Relaxed structures from a DFT study of the reaction Br* + H* → HBr(g) (recombinative desorption) at an adatom and the nearest rest atom (Si-Br and Ge-H) on otherwise clean Si(111)-2×2 with adatoms

They can include metastable forms and reference structures, such as a clean host or a free molecule. Learned potentials proposed many of the starting structures, and made any amorphous part.

A slab (BrGeH13Si98), relaxed in r2SCAN+rVV10 with the first 36 atoms held:
113
Lattice="13.3149 0 0 6.6575 11.5311 0 0 0 27.5" pbc="T T F"
H 0 0 6
H 6.657 0 6
H 3.329 1.922 6
H 9.986 1.922 6
H 6.658 3.844 6
H 13.315 3.844 6
H 3.329 5.766 6
H 9.986 5.766 6
H 6.657 7.687 6
H 13.315 7.687 6
H 9.986 9.609 6
H 16.644 9.609 6
Si 0 0 7.49
Si 6.657 0 7.49
Si 3.329 1.922 7.49
Si 9.986 1.922 7.49
Si 6.658 3.844 7.49
Si 13.315 3.844 7.49
Si 3.329 5.766 7.49
Si 9.986 5.766 7.49
Si 6.657 7.687 7.49
Si 13.315 7.687 7.49
Si 9.986 9.609 7.49
Si 16.644 9.609 7.49
Si 2.219 0 8.275
Si 8.877 0 8.275
Si 5.548 1.922 8.275
Si 12.205 1.922 8.275
Si 2.219 3.844 8.275
Si 8.877 3.844 8.275
Si 5.548 5.766 8.275
Si 12.205 5.766 8.275
Si 8.877 7.687 8.275
Si 15.534 7.687 8.275
Si 5.548 9.609 8.275
Si 12.205 9.609 8.275
Si 2.214 0.006 10.639
Si 5.545 1.922 10.585
Si 12.208 1.922 10.636
Si 8.876 3.849 10.637
Si 15.529 3.838 10.64
Si 5.555 5.767 10.639
Si 12.207 5.769 10.585
Si 8.874 7.683 10.639
Si 15.532 7.692 10.639
Si 5.55 9.606 10.585
Si 12.213 9.608 10.639
Si 15.533 11.525 10.637
Si 4.45 0.02 11.395
Si 7.735 1.922 11.386
Si 4.45 3.824 11.395
Si 11.114 3.874 11.39
Si 14.4 5.766 11.4
Si 4.451 7.709 11.399
Si 11.108 7.666 11.399
Si 7.742 9.609 11.4
Si 17.771 11.501 11.39
Si 14.42 1.922 11.458
Si 7.769 5.766 11.458
Si 14.427 9.609 11.458
Si 7.71 1.922 13.729
Si 11.131 3.906 13.733
Si 17.789 11.469 13.733
Si 4.479 0.056 13.751
Si 14.403 1.922 13.834
Si 4.479 3.787 13.751
Si 7.777 5.776 13.835
Si 14.343 5.759 13.757
Si 11.131 7.614 13.755
Si 17.788 7.761 13.755
Si 7.685 9.617 13.756
Si 14.434 9.599 13.835
Si 9.995 1.922 14.174
Si 16.64 5.771 14.18
Si 9.982 9.602 14.181
Si 3.31 1.922 14.619
Si 6.675 3.852 14.634
Si 13.333 11.523 14.634
Si 13.307 0.008 14.674
Si 13.307 3.837 14.674
Si 9.984 5.756 14.672
Si 6.659 7.684 14.661
Si 13.317 7.692 14.662
Si 16.641 9.619 14.672
Si 9.989 1.925 16.409
Si 16.629 5.782 16.456
Si 9.973 9.602 16.457
Si 3.313 1.924 17.012
Si 6.695 3.851 17.03
Si 13.354 11.525 17.031
Si 13.198 3.947 17.082
Si 10.13 5.747 17.078
Si 13.241 7.544 17.068
Si 6.584 7.833 17.067
Si 16.787 9.632 17.079
Si 19.854 11.43 17.082
Si 9.014 0.16 17.645
Si 12.009 1.923 17.643
Si 9.013 3.688 17.644
Si 15.543 3.975 17.591
Si 5.425 5.799 17.589
Si 15.587 7.613 17.58
Si 8.93 7.766 17.58
Si 12.082 9.578 17.59
Si 8.884 11.404 17.592
Ge 5.549 1.922 17.796
Si 12.2 5.763 18.189
Si 18.857 9.613 18.189
Si 16.634 5.782 18.866
Si 9.975 9.595 18.866
Si 9.993 1.924 19.051
H 5.533 1.923 19.332
Br 9.963 1.925 21.296

A slab (GeH12Si98), relaxed in r2SCAN+rVV10 with the first 36 atoms held:
111
Lattice="13.3149 0 0 6.6575 11.5311 0 0 0 27.5" pbc="T T F"
H 0 0 6
H 6.657 0 6
H 3.329 1.922 6
H 9.986 1.922 6
H 6.658 3.844 6
H 13.315 3.844 6
H 3.329 5.766 6
H 9.986 5.766 6
H 6.657 7.687 6
H 13.315 7.687 6
H 9.986 9.609 6
H 16.644 9.609 6
Si 0 0 7.49
Si 6.657 0 7.49
Si 3.329 1.922 7.49
Si 9.986 1.922 7.49
Si 6.658 3.844 7.49
Si 13.315 3.844 7.49
Si 3.329 5.766 7.49
Si 9.986 5.766 7.49
Si 6.657 7.687 7.49
Si 13.315 7.687 7.49
Si 9.986 9.609 7.49
Si 16.644 9.609 7.49
Si 2.219 0 8.275
Si 8.877 0 8.275
Si 5.548 1.922 8.275
Si 12.205 1.922 8.275
Si 2.219 3.844 8.275
Si 8.877 3.844 8.275
Si 5.548 5.766 8.275
Si 12.205 5.766 8.275
Si 8.877 7.687 8.275
Si 15.534 7.687 8.275
Si 5.548 9.609 8.275
Si 12.205 9.609 8.275
Si 2.215 0.007 10.637
Si 5.548 1.922 10.588
Si 12.213 1.922 10.637
Si 2.215 3.837 10.637
Si 8.873 3.85 10.637
Si 5.555 5.766 10.637
Si 12.205 5.766 10.588
Si 8.873 7.681 10.637
Si 15.53 7.694 10.637
Si 5.548 9.609 10.588
Si 12.213 9.61 10.637
Si 15.53 11.525 10.637
Si 4.45 0.021 11.394
Si 7.743 1.922 11.394
Si 4.45 3.823 11.394
Si 11.108 3.864 11.394
Si 14.401 5.765 11.394
Si 4.45 7.708 11.394
Si 11.108 7.667 11.394
Si 7.743 9.609 11.394
Si 17.765 11.51 11.394
Si 1.11 1.922 11.461
Si 7.767 5.765 11.461
Si 14.424 9.609 11.461
Si 4.476 0.067 13.747
Si 7.69 1.923 13.747
Si 4.477 3.777 13.747
Si 11.133 3.911 13.747
Si 14.348 5.766 13.747
Si 11.134 7.621 13.746
Si 4.476 7.754 13.747
Si 7.69 9.61 13.747
Si 17.791 11.464 13.746
Si 1.109 1.923 13.837
Si 7.767 5.766 13.837
Si 14.424 9.61 13.837
Si 9.986 1.921 14.172
Si 3.329 5.765 14.172
Si 9.986 9.609 14.172
Si 0.003 0.006 14.656
Si 3.322 1.922 14.656
Si 13.317 3.839 14.656
Si 6.661 3.85 14.656
Si 9.979 5.766 14.656
Si 6.661 7.683 14.656
Si 13.318 7.693 14.656
Si 16.637 9.609 14.656
Si 13.318 11.526 14.657
Si 9.985 1.928 16.446
Si 16.64 5.772 16.446
Si 9.983 9.614 16.446
Si 6.593 0.112 17.056
Si 3.455 1.925 17.055
Si 6.591 3.736 17.055
Si 13.235 3.975 17.059
Si 10.137 5.773 17.058
Si 13.24 7.557 17.058
Si 6.584 7.822 17.059
Si 16.794 9.609 17.058
Si 19.891 11.405 17.058
Si 8.935 0.092 17.566
Si 12.093 1.924 17.572
Si 8.934 3.758 17.566
Si 15.581 3.943 17.566
Si 5.439 5.774 17.566
Si 15.587 7.596 17.572
Si 8.931 7.786 17.572
Si 12.097 9.605 17.566
Si 8.922 11.439 17.566
Si 12.204 5.767 18.179
Si 18.862 9.611 18.179
Ge 5.547 1.924 18.272
Si 9.983 1.924 18.847
Si 3.328 5.766 18.847
Si 9.986 9.613 18.848
